Relaxed surfaces of CsPd2S3 (R-3m)

Miller indices refer to the conventional cell with roughly a = 7.1 Å, c = 20.1 Å. A slab's termination, or an adsorbate's site, needn't be the most stable one. Unless it was free, the lattice is the bulk crystal's, which may come from another functional.

A (0001) slab (4 Cs, 8 Pd and 12 S atoms), relaxed in r2SCAN+rVV10:
24
Lattice="6.9797 0 0 -3.4898 6.0446 0 0 0 29.2859" pbc="T T F"
Cs 0 0 8.319
S 3.49 0.04 9.871
S 1.779 3.002 9.871
S 5.2 3.002 9.871
Pd 1.757 1.015 11.112
Pd 5.222 1.015 11.112
Pd 0 4.03 11.098
Pd 3.49 4.015 11.112
S 0 1.975 12.331
S -1.78 5.057 12.331
S 1.78 5.057 12.331
Cs 3.49 2.015 14.051
Cs 0 4.03 15.235
S 1.71 0.987 16.955
S 5.27 0.987 16.955
S 3.49 4.07 16.955
Pd 0 2.029 18.174
Pd 3.49 2.015 18.188
Pd -1.733 5.03 18.174
Pd 1.733 5.03 18.174
S -1.71 3.042 19.415
S 1.71 3.042 19.415
S 0 6.005 19.415
Cs 0 0 20.967
